Relaxed point defects in SrBiSbO6 (P312)

Each is one defect in a periodic cell, named by the atoms that it adds and removes. Nearby atoms may have rearranged, and its site needn't be the most stable one. Unless it was free, the lattice is the bulk crystal's, which may come from another functional.

Sb in place of one O atom (Bi8O47Sb9Sr8, charge +2, atomic moments summing to 0.9 μB), loosely relaxed in r2SCAN:
72
Lattice="0 0 10.7474 5.4341 9.4122 0 -5.4341 9.4122 0" pbc="T T T"
Sr 0.387 9.428 0.044
Sr 2.71 14.035 0.007
Sb -3.337 10.348 0.221
O -0.568 4.769 1.419
O -0.658 7.645 1.434
O -1.686 10.602 1.401
O 1.907 12.042 1.372
O 2.388 9.27 1.501
O -3.644 12.082 1.528
O 1.836 6.35 1.632
O 4.496 11 1.581
O -0.737 14.186 1.57
O 1.677 15.554 1.574
O -0.81 16.909 1.744
Bi -2.682 7.818 2.465
Bi 0.116 12.459 2.542
Sb 0.098 6.292 2.593
Bi -0.085 3.159 2.653
Sb 2.799 10.838 2.683
Sb 0.141 15.531 2.797
Bi 2.869 7.706 2.881
Sb -2.693 11.106 3.135
O 0.718 4.734 3.749
O -1.533 6.489 3.675
O 1.079 10.833 3.652
O 3.587 12.332 3.75
O 0.791 13.96 3.808
O 0.969 1.759 3.891
O 1.061 7.5 3.903
O 3.522 9.437 3.905
O -1.701 12.478 3.92
O 1.128 16.772 3.939
O -2.172 9.544 4.048
O -1.477 15.736 3.998
Sr -2.719 4.968 5.268
Sr -5.258 9.216 5.334
Sr -0.036 9.318 5.302
Sr 2.651 4.808 5.387
O 1.969 9.581 6.775
O 1.809 12.49 6.836
O -0.768 4.847 6.941
O 1.519 6.465 6.883
O 4.423 7.714 6.923
O 4.413 11.067 6.95
O -1.027 11.241 6.866
O -3.718 12.373 6.899
O -1.005 7.714 7.03
O -3.347 9.576 7.047
O -0.783 14.356 6.974
O 1.565 16.014 6.969
Bi 2.595 7.919 7.919
Sb 2.658 11.062 7.921
Bi -0.058 3.189 8.026
Sb -2.629 11.143 7.967
Bi 0.043 12.722 7.993
Sb -0.071 6.306 8.103
Sb -0.057 15.837 8.107
Bi -2.752 7.903 8.168
O 3.045 9.557 9.143
O 1.043 11.273 9.092
O 0.665 4.798 9.18
O 0.925 7.623 9.187
O 3.657 12.292 9.165
O -1.739 12.446 9.156
O 0.661 14.345 9.205
O -1.692 6.47 9.274
O 3.774 6.708 9.269
O -4.168 11.297 9.318
O 0.89 17.22 9.258
O -2.064 9.705 9.419
Sr 2.78 4.872 10.706
Sr 4.623 9.015 10.743

Sb in place of one O atom (Bi8O47Sb9Sr8, charge +4, atomic moments summing to 0.9 μB), loosely relaxed in r2SCAN:
72
Lattice="0 0 10.7474 5.4341 9.4122 0 -5.4341 9.4122 0" pbc="T T T"
Sr 2.687 14.051 0.003
Sb -2.852 10.758 0.057
O -0.671 4.806 1.488
O -0.832 7.691 1.462
O 2.36 9.349 1.507
O 1.834 12.116 1.459
O 1.598 15.703 1.49
O -0.93 1.632 1.619
O 1.654 6.455 1.582
O -1.262 11.055 1.588
O -3.567 12.218 1.579
O -0.68 14.054 1.597
O -1.014 16.786 1.557
Bi -2.742 7.832 2.516
Sb -0.004 6.322 2.643
Bi -0.073 3.205 2.683
Sb 2.802 10.863 2.705
Bi 0.174 12.507 2.675
Sb 0.046 15.588 2.717
Bi 2.779 7.735 2.836
Sb -2.645 11.218 3.109
O -1.649 6.516 3.725
O 1.065 10.933 3.716
O 0.67 4.806 3.786
O 3.608 12.314 3.793
O 0.835 14.122 3.806
O 0.935 17.014 3.76
O 0.962 7.588 3.867
O 3.45 9.426 3.908
O -2.183 9.542 3.874
O -1.559 15.726 3.917
O 1.062 1.902 3.958
O -1.538 12.448 4.01
Sr -2.638 4.812 5.356
Sr 2.63 4.765 5.425
Sr -5.388 9.34 5.366
Sr -0.071 9.312 5.362
O 1.941 9.56 6.829
O 1.558 6.425 6.879
O -3.309 9.388 6.873
O 1.754 12.452 6.944
O -0.996 17.05 6.894
O -0.686 4.721 6.96
O -0.98 7.558 6.975
O 4.359 11.051 6.987
O -1.072 11.25 6.96
O -3.728 12.282 6.953
O 1.559 15.789 6.992
O -0.921 14.243 7.126
Bi 2.619 7.885 7.921
Sb -2.732 10.923 7.897
Sb 2.64 11.021 7.996
Bi -0.057 3.094 8.121
Sb -0.017 6.201 8.099
Bi -2.721 7.745 8.109
Bi 0.017 12.658 8.095
Sb -0.07 15.776 8.122
O 0.73 4.702 9.219
O -1.648 6.349 9.246
O 0.969 7.505 9.195
O -1.984 9.528 9.219
O 3.042 9.507 9.203
O 1.003 11.214 9.183
O 3.631 12.247 9.241
O 0.945 17.12 9.221
O 3.803 6.739 9.28
O -4.327 10.954 9.254
O 0.526 14.272 9.329
O -1.999 12.089 9.501
Sr 2.815 5.053 10.74
Sr 4.839 9.123 10.694
Sr 0.462 9.293 10.739

Sb in place of one O atom (Bi8O47Sb9Sr8, charge +6, atomic moments summing to 0.8 μB), loosely relaxed in r2SCAN:
72
Lattice="0 0 10.7474 5.4341 9.4122 0 -5.4341 9.4122 0" pbc="T T T"
O -1.29 10.963 1.439
O -3.587 12.087 1.436
O -0.686 4.798 1.538
O 1.53 6.607 1.544
O 2.214 9.405 1.549
O 1.873 12.238 1.469
O -0.721 14.11 1.531
O 1.554 15.926 1.491
O -1.121 16.842 1.533
O -1.033 7.619 1.65
O 4.466 11.018 1.593
Bi 0.184 12.597 2.62
Bi -0.088 3.146 2.662
Sb 0.017 6.246 2.732
Sb 2.767 10.902 2.684
Sb -0.062 15.658 2.674
Bi -2.718 7.591 2.848
Bi 2.693 7.806 2.854
Sb -2.637 11.131 2.994
O 0.829 4.699 3.707
O -2.143 9.433 3.728
O 1.038 11.049 3.704
O 0.809 14.231 3.739
O -4.351 11.19 3.835
O 3.644 12.275 3.822
O 0.869 17.1 3.765
O -1.596 6.281 3.934
O 0.917 7.54 3.943
O 3.366 9.469 3.928
O -1.556 12.382 3.889
O -1.614 15.783 3.897
Sr 2.716 4.733 5.436
Sr 0.026 9.415 5.401
Sr 5.373 9.436 5.413
Sr 2.695 14.005 5.452
O -3.283 9.38 6.828
O 1.591 2.847 6.883
O 1.614 6.386 6.876
O 1.982 9.518 6.887
O -1.093 11.311 6.915
O -0.933 17.024 6.863
O -0.746 4.755 6.985
O -0.855 7.67 7.032
O 1.718 12.343 7.014
O 1.654 15.781 6.961
O 4.318 11.022 7.084
O -0.832 14.227 7.113
Sb -2.762 10.961 7.79
Bi 2.7 7.842 7.922
Bi -0.131 3.113 8.135
Sb 0.039 6.202 8.083
Bi -2.657 7.752 8.065
Sb 2.597 10.967 8.125
Sb 0.02 15.76 8.086
Bi 0.002 12.641 8.172
O 0.703 4.666 9.224
O -4.402 7.715 9.178
O -1.965 9.649 9.238
O -1.554 6.452 9.277
O 1.134 7.336 9.263
O 3.035 9.445 9.278
O -4.264 10.983 9.271
O 0.92 11.137 9.257
O 3.592 12.244 9.311
O 0.628 14.28 9.309
O -1.5 16.167 9.274
O -1.993 12.273 9.39
Sr 4.927 9.106 10.646
Sr -2.708 4.749 10.736
Sr 2.713 5.244 10.684
Sr 0.395 9.082 10.738
Sb -2.727 10.949 10.663

Sb in place of one Sr atom (Bi8O48Sb9Sr7, charge +3), loosely relaxed in r2SCAN:
72
Lattice="0 0 10.7474 5.4341 9.4122 0 -5.4341 9.4122 0" pbc="T T T"
Sr 2.704 4.701 0.007
Sr -0.025 9.422 0.005
Sb 5.414 9.409 0.007
Sr 2.687 14.116 0.004
O -3.734 9.477 1.3
O 4.494 10.873 1.304
O -0.828 17.295 1.301
O 2.001 9.47 1.408
O -1.147 11.163 1.443
O -3.701 12.341 1.413
O 1.748 12.277 1.448
O -0.667 14.22 1.448
O 1.633 15.839 1.413
O -0.7 4.789 1.479
O 1.601 6.429 1.483
O -0.974 7.603 1.478
Sb 2.676 10.925 2.543
Sb -2.774 11.031 2.547
Sb 0.037 15.696 2.549
Bi 0.003 3.143 2.554
Bi -2.752 7.819 2.552
Bi 2.675 7.864 2.554
Bi -0.022 12.55 2.631
Sb -0.027 6.275 2.668
O -2.107 9.502 3.587
O 3.661 12.267 3.592
O -1.621 15.88 3.592
O 3.394 9.477 3.702
O -4.389 11.129 3.704
O 1.065 11.094 3.724
O -1.822 12.334 3.733
O 0.693 14.216 3.731
O 0.929 17.045 3.705
O 0.659 4.756 3.764
O -1.687 6.44 3.761
O 0.946 7.631 3.759
Sr 2.681 4.712 5.382
Sr -0.016 9.402 5.383
Sr 5.411 9.413 5.38
Sr 2.707 14.126 5.381
O -0.705 4.76 6.997
O 1.639 6.445 6.998
O -0.991 7.635 6.999
O -1.112 11.098 7.031
O 1.778 12.335 7.026
O -0.736 14.217 7.028
O -3.443 9.476 7.054
O 4.345 11.132 7.05
O -0.971 17.044 7.057
O 2.069 9.501 7.168
O -3.707 12.269 7.163
O 1.579 15.874 7.169
Sb -0.02 6.28 8.094
Bi -0.022 12.549 8.127
Bi -0.05 3.143 8.204
Bi 2.708 7.82 8.21
Bi -2.721 7.864 8.204
Sb -2.723 10.924 8.211
Sb 2.733 11.033 8.21
Sb -0.079 15.693 8.213
O 0.658 4.79 9.277
O -1.645 6.433 9.279
O 0.932 7.603 9.286
O -2.045 9.47 9.346
O 1.102 11.155 9.311
O -1.793 12.274 9.309
O 3.655 12.34 9.348
O 0.62 14.215 9.316
O -1.677 15.837 9.348
O 3.691 9.476 9.457
O -4.535 10.877 9.453
O 0.786 17.292 9.455

Bi in place of one Sr atom (Bi17O96Sb16Sr15, charge +1), relaxed in r2SCAN:
144
Lattice="-8.1512 4.7061 10.7474 8.1512 -4.7061 10.7474 -2.7171 14.1183 0" pbc="T T T"
O -1.039 1.645 1.465
O -0.698 4.79 1.526
O -0.959 7.611 1.547
Bi 0.008 3.144 2.631
Sb -2.706 10.986 2.629
Sb -0.007 6.276 2.689
Bi -2.723 7.852 2.69
O -1.762 2.891 3.739
O -4.345 11.143 3.748
O 1.066 1.705 3.758
O 0.685 4.769 3.803
O -1.644 6.421 3.824
O 0.943 7.609 3.836
O -2.017 9.513 3.793
O -1.777 12.338 3.764
O -4.73 14.19 3.761
Sr 0.005 0.003 5.353
Sr -2.713 4.689 5.37
Sr 2.713 4.706 5.374
Sr 0.014 9.41 5.378
O 2.042 0.064 6.904
O -1.094 1.725 6.897
O -3.686 2.916 6.938
O 1.765 2.903 6.905
O -0.69 4.787 6.913
O 1.643 6.43 6.945
O -0.953 7.621 6.924
O -3.414 9.483 6.911
O -6.524 11.124 6.907
O -1.074 11.122 6.917
O -3.664 12.317 6.894
O -6.133 14.201 6.909
O 4.507 -1.807 6.957
O -3.819 6.398 6.952
O 2.042 9.487 7.012
Sb 2.715 1.563 8.045
Bi -0.003 3.133 8.044
Sb -2.718 10.979 8.042
Bi -5.435 12.551 8.035
Sb 5.443 -3.132 8.126
Bi -5.43 3.141 8.116
Sb -5.44 6.259 8.118
Sb -0.008 6.275 8.059
Bi -2.732 7.838 8.057
Bi 2.711 7.828 8.119
Bi 0.002 12.541 8.065
Sb -5.437 15.685 8.052
O 3.399 0.075 9.193
O 1.079 1.713 9.183
O -1.768 2.902 9.19
O 3.663 2.897 9.197
O 0.673 4.778 9.195
O -1.64 6.43 9.2
O -4.5 7.616 9.225
O 0.934 7.613 9.225
O -7.461 9.497 9.211
O -2.051 9.487 9.191
O -4.351 11.141 9.177
O 1.082 11.122 9.233
O -7.192 12.311 9.188
O -1.771 12.315 9.191
O -4.746 14.192 9.182
O -7.068 15.824 9.217
O 6.381 -1.79 9.26
O -4.744 4.778 9.257
O -7.117 6.361 9.275
O 3.786 6.418 9.266
O 3.483 9.483 9.285
Sr 5.406 0.047 10.748
Sr -2.668 4.7 10.748
Sr -0.057 9.408 10.747
Sr -5.413 9.461 10.742
Sr -8.125 14.071 10.746
Sr -2.721 14.117 10.747
Sr 2.683 4.655 10.752
Bi 5.422 9.413 10.752
O -6.208 4.777 12.219
O -6.387 7.624 12.232
O 4.518 7.688 12.219
O 2.023 9.479 12.235
O -9.229 15.831 12.238
O 4.492 -1.799 12.262
O 2.03 0.077 12.305
O -1.082 1.715 12.312
O 4.339 1.735 12.302
O -3.657 2.91 12.28
O 1.757 2.898 12.317
O -0.678 4.773 12.308
O 4.737 4.79 12.27
O -3.808 6.416 12.261
O 1.627 6.414 12.281
O -0.961 7.602 12.294
O -3.402 9.492 12.299
O -6.523 11.141 12.299
O -1.086 11.13 12.3
O -3.666 12.322 12.311
O -6.121 14.193 12.307
Sb -5.451 6.281 13.37
Sb -0.008 6.272 13.441
Bi -2.729 7.835 13.431
Bi 2.702 7.845 13.389
Sb -2.716 10.979 13.448
Sb 2.714 10.962 13.37
Bi 0.005 12.545 13.429
Sb -5.436 15.684 13.443
Bi -8.154 17.242 13.383
Sb 2.714 1.565 13.452
Bi -0.004 3.13 13.461
Bi -5.435 12.548 13.45
O -4.77 4.784 14.491
O -4.518 7.61 14.536
O 1.099 11.11 14.537
O 3.416 0.068 14.575
O 1.084 1.713 14.602
O -1.78 2.908 14.589
O 3.664 2.914 14.585
O 0.689 4.788 14.585
O -1.65 6.414 14.572
O 0.947 7.629 14.554
O -2.04 9.477 14.58
O -4.35 11.132 14.59
O -1.753 12.309 14.592
O -4.759 14.197 14.596
O -7.086 15.845 14.559
Sr -2.743 4.702 16.123
Sr 2.713 4.704 16.121
Sr -0.014 9.431 16.121
Sr -2.722 14.106 16.144
O 2.003 0.07 17.735
O -1.075 1.7 17.734
O 1.755 2.893 17.744
O -0.706 4.772 17.689
O -3.798 6.435 17.66
O -0.951 7.629 17.669
O -3.422 9.514 17.709
O -3.666 12.337 17.74
O -1.099 11.146 17.752
Sb -0.004 6.277 18.8
Bi -2.72 7.851 18.812
Bi -0.015 3.144 18.854
Sb -2.735 10.985 18.874
O -1.632 6.436 19.948
O -2.03 9.494 19.981
O -1.81 12.389 20.03

One Sr vacancy (Bi16O96Sb16Sr15, charge -2), relaxed in r2SCAN:
143
Lattice="-8.1512 4.7061 10.7474 8.1512 -4.7061 10.7474 -2.7171 14.1183 0" pbc="T T T"
O -1.147 1.798 1.525
O -0.684 4.79 1.542
O -0.938 7.615 1.564
O -1.058 11.061 1.606
Bi -0.01 3.106 2.664
Sb 0.003 6.255 2.69
Bi -2.711 7.832 2.702
Sb -2.727 10.975 2.695
O 1.084 1.709 3.835
O 0.682 4.763 3.821
O -1.635 6.406 3.834
O 0.946 7.606 3.83
O -1.775 12.325 3.826
O -4.743 14.201 3.827
O -1.771 2.916 3.862
O -2.048 9.477 3.852
O -4.356 11.126 3.856
Sr -2.732 4.686 5.385
Sr 2.706 4.713 5.374
Sr 0.011 9.435 5.363
Sr -2.728 14.116 5.352
O 4.467 -1.806 6.899
O 2.006 0.088 6.929
O -1.087 1.721 6.931
O -3.681 2.907 6.937
O 1.766 2.917 6.927
O -0.682 4.791 6.92
O -3.797 6.448 6.894
O 1.65 6.441 6.925
O -0.932 7.627 6.914
O -3.407 9.499 6.922
O 2.022 9.489 6.89
O -6.512 11.129 6.928
O -1.095 11.14 6.912
O -3.671 12.332 6.933
O -6.122 14.195 6.93
Bi 2.712 -1.562 8.05
Bi -2.704 7.844 8.047
Sb -2.728 1.575 8.07
Sb 2.71 1.572 8.065
Bi -0.007 3.143 8.066
Sb -5.433 6.284 8.051
Sb 0.019 6.282 8.057
Bi 2.742 7.867 8.085
Sb -2.72 10.983 8.063
Sb 2.71 10.972 8.055
Bi -5.44 12.549 8.072
Bi -8.181 17.257 8.088
O 6.334 -1.743 9.144
O -4.67 4.795 9.137
O 3.78 6.351 9.131
O 3.398 0.081 9.2
O 1.073 1.717 9.202
O -1.769 2.915 9.21
O 3.659 2.913 9.192
O 0.7 4.781 9.197
O -1.627 6.416 9.184
O -7.001 6.498 9.226
O -4.45 7.624 9.19
O 0.947 7.608 9.207
O -7.462 9.5 9.211
O -2.009 9.495 9.188
O 3.312 9.503 9.223
O -4.356 11.123 9.207
O 1.055 11.148 9.189
O -7.219 12.33 9.195
O -1.779 12.334 9.194
O -4.738 14.197 9.201
O -7.061 15.829 9.212
Sr 0 0 10.748
Sr 2.748 4.74 10.749
Sr -5.447 9.368 10.746
Sr 0.036 9.415 10.743
Sr -8.184 14.141 10.744
Sr 5.449 -0.034 10.753
Sr -2.753 4.724 10.75
O 4.455 -1.78 12.309
O 2.01 0.081 12.305
O -1.08 1.711 12.293
O 4.357 1.699 12.307
O -3.655 2.908 12.281
O 1.773 2.919 12.289
O 4.753 4.747 12.307
O -6.028 4.805 12.277
O -0.707 4.793 12.303
O -3.772 6.445 12.313
O 1.625 6.419 12.283
O 4.451 7.518 12.267
O -0.942 7.634 12.307
O -3.413 9.493 12.306
O -6.509 11.123 12.297
O -1.09 11.135 12.296
O -3.669 12.332 12.294
O -6.129 14.194 12.287
O -6.33 7.672 12.363
O 1.953 9.506 12.357
Sb 5.435 -3.125 13.443
Sb -2.73 1.576 13.425
Sb 2.713 1.571 13.433
Bi -0.004 3.142 13.424
Bi -5.453 3.163 13.403
Sb 0.013 6.285 13.434
Bi 2.749 7.848 13.403
Sb -2.724 10.986 13.431
Bi -5.443 12.553 13.429
Bi -0.01 12.552 13.448
Sb -5.422 6.267 13.452
Bi -2.71 7.85 13.452
O 3.391 0.084 14.583
O 1.071 1.719 14.562
O -1.768 2.908 14.568
O 3.657 2.906 14.575
O -4.729 4.778 14.606
O 0.692 4.78 14.567
O -1.614 6.433 14.587
O -4.463 7.607 14.608
O 0.978 7.609 14.57
O -2.018 9.505 14.575
O -4.36 11.13 14.568
O 1.08 11.154 14.599
O -1.79 12.335 14.57
O -4.752 14.2 14.564
O -7.077 15.853 14.556
Sr -0.004 0.011 16.143
Sr -2.703 4.692 16.124
Sr 2.715 4.707 16.121
Sr 0.019 9.405 16.118
O 1.771 2.916 17.639
O -3.387 9.473 17.636
O -1.068 11.117 17.633
O 2.026 0.08 17.665
O -1.083 1.711 17.67
O -0.67 4.759 17.676
O -3.807 6.406 17.668
O -0.945 7.593 17.657
O -3.655 12.324 17.658
Bi 0.014 3.106 18.841
Sb -0.002 6.256 18.809
Bi -2.719 7.832 18.792
Sb -2.703 10.973 18.789
O -1.646 6.409 19.937
O -2.031 9.455 19.928
O -1.736 12.226 19.964
